Relaxed structures: F-43m GaP(110) on I41/amd HfSiO4(101)

4 cells of GaP(110) on 3 of HfSiO4(101), with [001] along [1-1-1]; the film is strained by +4.5% and −0.1% in the plane and −0.8% along its normal. The learned potential PET-MAD placed the film on the substrate, for up to three pairs of terminations. DFT then relaxed up to 6 Å on each side of the interface, with the rest of the substrate held and the rest of the film rigid, and the same atoms of each slab alone.

The interface (40 Ga, 30 Hf, 120 O, 40 P and 30 Si atoms), relaxed in r2SCAN+rVV10:
260
Lattice="5.5123 0 0 -0.6751 15.8135 0 0 0 53.76" pbc="T T F"
O -0.031 1.599 6.686
O 3.131 4.772 6.685
O 1.581 6.87 6.686
O 4.744 10.043 6.685
O 3.194 12.141 6.686
O 0.844 15.314 6.685
Hf 4.502 3.33 6.856
Hf 0.602 8.601 6.856
Hf 2.214 13.872 6.856
O 2.877 2.126 7.145
O 4.489 7.397 7.145
O 0.589 12.668 7.145
Si 0.278 0.205 7.426
Si 1.891 5.476 7.426
Si 3.503 10.747 7.426
O 0.549 4.485 7.503
O 2.162 9.757 7.503
O 3.774 15.028 7.503
Si 2.955 2.187 8.723
Si 4.567 7.458 8.723
Si 0.667 12.729 8.723
O 4.289 3.175 8.869
O 0.389 8.446 8.869
O 2.001 13.717 8.869
O 0.404 0.3 9.105
O 2.016 5.571 9.105
O 3.629 10.842 9.105
O 3.137 0.805 9.533
O 1.688 2.768 9.533
O 4.75 6.077 9.533
O 3.301 8.039 9.533
O 0.85 11.348 9.533
O 4.913 13.31 9.533
Hf 0.305 4.306 9.821
Hf 1.918 9.577 9.821
Hf 3.53 14.848 9.821
Hf 1.39 1.03 10.894
Hf 3.002 6.301 10.894
Hf 4.614 11.572 10.894
O -0.039 2.537 11.243
O 4.026 4.492 11.244
O 1.573 7.808 11.243
O 0.126 9.763 11.244
O 3.186 13.079 11.243
O 1.739 15.034 11.244
O 1.267 5.015 11.507
O 2.879 10.287 11.507
O 4.491 15.558 11.507
O 2.858 2.115 11.997
Si 4.162 3.079 12.017
O 4.47 7.386 11.997
Si 0.262 8.351 12.017
O 0.57 12.657 11.997
Si 1.875 13.622 12.017
O 1.097 0.812 13.139
Si 1.406 5.118 13.12
O 2.71 6.083 13.139
Si 3.018 10.39 13.12
O 4.322 11.354 13.139
Si 4.631 15.661 13.12
O 4.301 3.182 13.63
O 0.401 8.454 13.63
O 2.014 13.725 13.63
O 4.002 0.392 13.916
O 1.545 3.712 13.916
O 0.102 5.663 13.916
O 3.158 8.983 13.916
O 1.714 10.934 13.916
O 4.77 14.255 13.916
Hf 2.55 1.886 14.223
Hf 4.162 7.158 14.223
Hf 0.262 12.429 14.223
Hf 5.306 3.925 15.325
Hf 1.406 9.197 15.325
Hf 3.018 14.468 15.325
O 2.241 0.149 15.632
O 0.798 2.1 15.632
O 3.854 5.42 15.632
O 2.41 7.371 15.632
O -0.046 10.691 15.632
O 4.023 12.642 15.632
O 3.554 2.63 15.918
O 5.167 7.901 15.918
O 1.267 13.172 15.918
Si 0.937 0.693 16.428
O 1.246 5 16.409
Si 2.55 5.965 16.428
O 2.858 10.271 16.409
Si 4.162 11.236 16.428
O 4.47 15.542 16.409
Si 3.693 2.733 17.531
Si -0.207 8.004 17.531
Si 1.406 13.275 17.531
O 4.997 3.697 17.551
O 1.097 8.969 17.551
O 2.71 14.24 17.551
O 1.076 0.797 18.041
O 2.689 6.068 18.041
O 4.301 11.339 18.041
O 3.833 1.326 18.328
O 2.389 3.277 18.328
O -0.067 6.598 18.328
O 4.002 8.548 18.328
O 1.545 11.869 18.328
O 0.102 13.819 18.328
Hf 0.937 4.772 18.634
Hf 2.55 10.043 18.634
Hf 4.162 15.314 18.634
Hf 2.081 1.54 19.737
Hf 3.693 6.811 19.737
Hf -0.207 12.082 19.737
O 0.629 3.034 20.043
O 4.698 4.985 20.043
O 2.241 8.305 20.043
O 0.798 10.256 20.043
O 3.854 13.577 20.043
O 2.41 15.527 20.043
O 0.329 0.244 20.33
O 1.942 5.515 20.33
O 3.554 10.786 20.33
O 3.533 2.614 20.82
Si 4.837 3.579 20.84
O 5.146 7.885 20.82
Si 0.937 8.85 20.84
O 1.246 13.156 20.82
Si 2.55 14.121 20.84
Si 0.469 0.347 21.943
Si 2.081 5.618 21.943
Si 3.693 10.889 21.943
O 1.773 1.312 21.962
O 3.385 6.583 21.962
O 4.997 11.854 21.962
O 4.951 3.676 22.47
O 1.06 8.941 22.455
O 2.691 14.219 22.46
O 4.677 0.899 22.724
O 2.212 4.201 22.706
O 0.767 6.154 22.726
O 3.814 9.468 22.715
O 2.378 11.429 22.713
O -0.066 14.751 22.729
Hf 3.224 2.392 23.059
Hf 4.833 7.661 23.057
Hf 0.96 12.937 23.074
Hf 0.43 4.405 24.139
Hf 2.039 9.665 24.123
Hf 3.688 14.949 24.149
O 2.929 0.65 24.403
O 1.433 2.6 24.364
O 3.062 7.853 24.447
O 0.654 11.207 24.43
O 4.556 5.924 24.455
O 4.752 13.17 24.473
O 0.266 8.417 24.796
O 2.023 13.676 24.84
O 4.132 3.146 24.939
O 0.323 0.263 25.132
O 1.967 5.436 25.105
O 3.553 10.79 25.09
Si 1.645 1.231 25.184
Si 3.254 6.46 25.248
Si 4.894 11.763 25.263
Si 0.396 8.519 26.445
O 1.742 9.486 26.36
O 0.177 4.18 26.494
Si 2.157 13.781 26.496
O 3.48 14.772 26.539
Si 4.363 3.194 26.583
O 1.775 1.395 26.752
O 3.331 6.479 26.845
O 4.96 11.754 26.848
O 0.695 7.102 27.143
Hf 3.293 10.587 27.128
Hf 0.231 0.137 27.232
Hf 1.637 5.415 27.207
O 4.635 9.12 27.214
O 2.391 12.364 27.228
O 0.888 14.488 27.174
O 4.638 1.817 27.354
O 3.19 3.847 27.594
Ga 2.916 3.202 29.436
P 1.647 1.147 29.598
P 1.516 9.303 29.578
P 1.086 13.103 29.737
P 1.673 5.258 29.83
Ga 2.708 7.346 30.094
Ga 2.184 15.067 30.213
Ga 2.4 11.319 30.367
P 4.434 3.241 31.438
Ga 0.432 1.373 31.593
Ga 0.202 5.226 31.629
P 4.418 7.263 31.647
Ga 0.16 9.278 31.585
P 4.237 11.22 31.735
Ga -0.081 13.253 31.741
P 3.992 15.173 31.682
P 1.803 1.336 33.543
Ga 3.121 3.31 33.476
P 1.646 5.256 33.532
Ga 2.935 7.27 33.551
P 1.497 9.224 33.552
Ga 2.755 11.224 33.606
P 1.341 13.195 33.616
Ga 2.574 15.216 33.591
Ga 0.432 1.347 35.464
P 4.505 3.302 35.464
Ga 0.263 5.3 35.464
P 4.336 7.255 35.464
Ga 0.094 9.254 35.464
P 4.167 11.209 35.464
Ga -0.074 13.207 35.464
P 3.998 15.162 35.464
P 1.833 1.325 37.371
Ga 3.104 3.324 37.371
P 1.664 5.279 37.371
Ga 2.935 7.277 37.371
P 1.496 9.232 37.371
Ga 2.766 11.23 37.371
P 1.327 13.185 37.371
Ga 2.597 15.184 37.371
Ga 0.432 1.347 39.277
P 4.505 3.302 39.277
Ga 0.263 5.3 39.277
P 4.336 7.255 39.277
Ga 0.094 9.254 39.277
P 4.167 11.209 39.277
Ga -0.074 13.207 39.277
P 3.998 15.162 39.277
P 1.833 1.325 41.184
Ga 3.104 3.324 41.184
P 1.664 5.279 41.184
Ga 2.935 7.277 41.184
P 1.496 9.232 41.184
Ga 2.766 11.23 41.184
P 1.327 13.185 41.184
Ga 2.597 15.184 41.184
Ga 0.419 1.348 43.069
P 4.484 3.299 43.099
Ga 0.251 5.301 43.069
P 4.315 7.253 43.099
Ga 0.082 9.255 43.069
P 4.146 11.206 43.099
Ga -0.087 13.208 43.069
P 3.977 15.159 43.099
P 1.835 1.316 44.99
P 1.667 5.27 44.99
P 1.498 9.223 44.99
P 1.329 13.177 44.99
Ga 3.102 3.314 45.056
Ga 2.933 7.267 45.056
Ga 2.765 11.221 45.056
Ga 2.596 15.174 45.056
Ga 0.049 1.344 46.492
Ga -0.12 5.297 46.492
Ga -0.288 9.251 46.492
Ga -0.457 13.204 46.492
P 4.36 3.283 47.072
P 4.191 7.236 47.072
P 4.022 11.19 47.072
P 3.853 15.143 47.072

The strained slab of F-43m GaP(110) alone (40 Ga and 40 P atoms), relaxed in r2SCAN+rVV10:
80
Lattice="5.5123 0 0 -0.6751 15.8135 0 0 0 30.72" pbc="T T F"
P 1.715 1.315 6.612
P 1.547 5.268 6.611
P 1.38 9.222 6.614
P 1.21 13.175 6.611
Ga 2.748 3.329 7.192
Ga 2.58 7.283 7.193
Ga 2.412 11.236 7.193
Ga 2.242 15.19 7.191
Ga 0.457 1.347 8.629
Ga 0.289 5.301 8.628
Ga 0.12 9.252 8.63
Ga -0.048 13.207 8.628
P 4.535 3.303 8.696
P 4.366 7.254 8.696
P 4.197 11.21 8.695
P 4.028 15.163 8.695
P 1.838 1.333 10.586
Ga 3.118 3.335 10.616
P 1.67 5.287 10.585
Ga 2.949 7.289 10.616
P 1.501 9.241 10.586
Ga 2.781 11.242 10.616
P 1.333 13.193 10.586
Ga 2.612 15.196 10.616
Ga 0.459 1.356 12.501
P 4.532 3.311 12.501
Ga 0.29 5.309 12.501
P 4.363 7.265 12.501
Ga 0.121 9.263 12.501
P 4.194 11.218 12.501
Ga -0.048 13.216 12.501
P 4.025 15.171 12.501
P 1.86 1.334 14.408
Ga 3.131 3.333 14.408
P 1.691 5.288 14.408
Ga 2.962 7.286 14.408
P 1.522 9.241 14.408
Ga 2.793 11.239 14.408
P 1.353 13.195 14.408
Ga 2.624 15.193 14.408
Ga 0.459 1.356 16.314
P 4.532 3.311 16.314
Ga 0.29 5.309 16.314
P 4.363 7.265 16.314
Ga 0.121 9.263 16.314
P 4.194 11.218 16.314
Ga -0.048 13.216 16.314
P 4.025 15.171 16.314
P 1.86 1.334 18.221
Ga 3.131 3.333 18.221
P 1.691 5.288 18.221
Ga 2.962 7.286 18.221
P 1.522 9.241 18.221
Ga 2.793 11.239 18.221
P 1.353 13.195 18.221
Ga 2.624 15.193 18.221
Ga 0.446 1.357 20.106
P 4.51 3.308 20.136
Ga 0.277 5.311 20.106
P 4.342 7.262 20.136
Ga 0.109 9.264 20.106
P 4.173 11.215 20.136
Ga -0.06 13.217 20.106
P 4.004 15.169 20.136
P 1.862 1.325 22.027
P 1.693 5.279 22.027
P 1.524 9.232 22.027
P 1.356 13.186 22.027
Ga 3.129 3.323 22.093
Ga 2.96 7.276 22.093
Ga 2.791 11.23 22.093
Ga 2.622 15.183 22.093
Ga 0.076 1.353 23.529
Ga -0.093 5.306 23.529
Ga -0.262 9.26 23.529
Ga -0.43 13.213 23.529
P 4.387 3.292 24.109
P 4.218 7.245 24.109
P 4.049 11.199 24.109
P 3.88 15.152 24.109
